Relaxed point defects in Ti12O25 (Cm)

Each is one defect in a periodic cell, named by the atoms that it adds and removes. Nearby atoms may have rearranged, and its site needn't be the most stable one. Unless it was free, the lattice is the bulk crystal's, which may come from another functional.

One Ti vacancy (O50Ti23), relaxed in r2SCAN:
73
Lattice="-7.5185 -5.614 0.0124 7.5185 -5.614 -0.0124 0.7754 16.842 10.1885" pbc="T T T"
O 1.397 -1.187 0.341
Ti -2.503 -7.479 0.475
Ti 5.05 -5.632 0.52
Ti -2.523 -3.787 0.477
O 4.522 -3.776 0.63
O -3.003 -1.872 0.641
O -2.831 -5.635 0.806
O 1.778 -0.313 1.104
O 1.948 -7.505 1.243
O -0.89 -7.589 1.293
O -0.909 -3.664 1.308
O 1.954 -3.748 1.254
O -0.906 -0.016 1.369
O -3.719 -3.778 2.14
O 3.839 -1.882 2.146
O -3.629 -0.017 2.185
Ti 0.52 -3.717 2.418
Ti 0.531 3.711 2.414
Ti 3.633 -3.759 2.559
Ti -3.891 -1.892 2.562
Ti 3.783 -0.02 2.611
Ti 0.347 0.01 2.749
O 0.264 -5.622 2.821
O 0.29 -1.882 2.936
O 0.303 1.867 2.913
O 2.172 0.008 3.651
O -2.465 -1.946 3.753
O 5.069 -0.004 3.819
O -5.281 1.852 3.777
O -2.461 1.906 3.771
O 2.235 3.746 3.76
O 7.193 1.844 4.405
O -0.322 3.753 4.414
O -0.419 0 4.472
Ti -0.757 5.606 4.452
Ti -0.916 -1.964 4.594
Ti -0.918 1.954 4.621
Ti 1.699 0.002 5.575
Ti 1.752 3.741 5.601
O 1.114 5.609 5.611
Ti 1.742 7.489 5.6
O 1.166 1.888 5.698
O -6.343 3.741 5.695
O -4.24 5.609 6.321
O -1.435 5.586 6.331
O -1.365 1.996 6.398
O 6.153 3.643 6.368
O 3.294 3.751 6.398
O 3.266 7.458 6.438
O 0.545 7.441 7.227
O 0.553 11.236 7.214
O 0.627 3.818 7.308
Ti 0.052 5.609 7.432
Ti -2.881 5.601 7.595
Ti -2.796 9.418 7.647
Ti 0.339 9.357 7.649
Ti 0.346 1.879 7.671
O 4.691 5.602 7.742
Ti 4.714 7.403 7.66
O -3.054 7.432 7.941
O 4.467 9.387 7.934
O 1.785 9.332 8.759
O 1.778 13.115 8.8
O -1.075 5.608 8.871
O -1.039 9.359 8.878
O -1.044 13.073 8.885
O 1.678 5.975 9.006
O 4.009 7.543 9.498
O -3.488 9.261 9.497
O 3.897 11.214 9.518
Ti 3.385 9.303 9.596
Ti 3.387 13.105 9.6
O 1.593 6.855 9.82
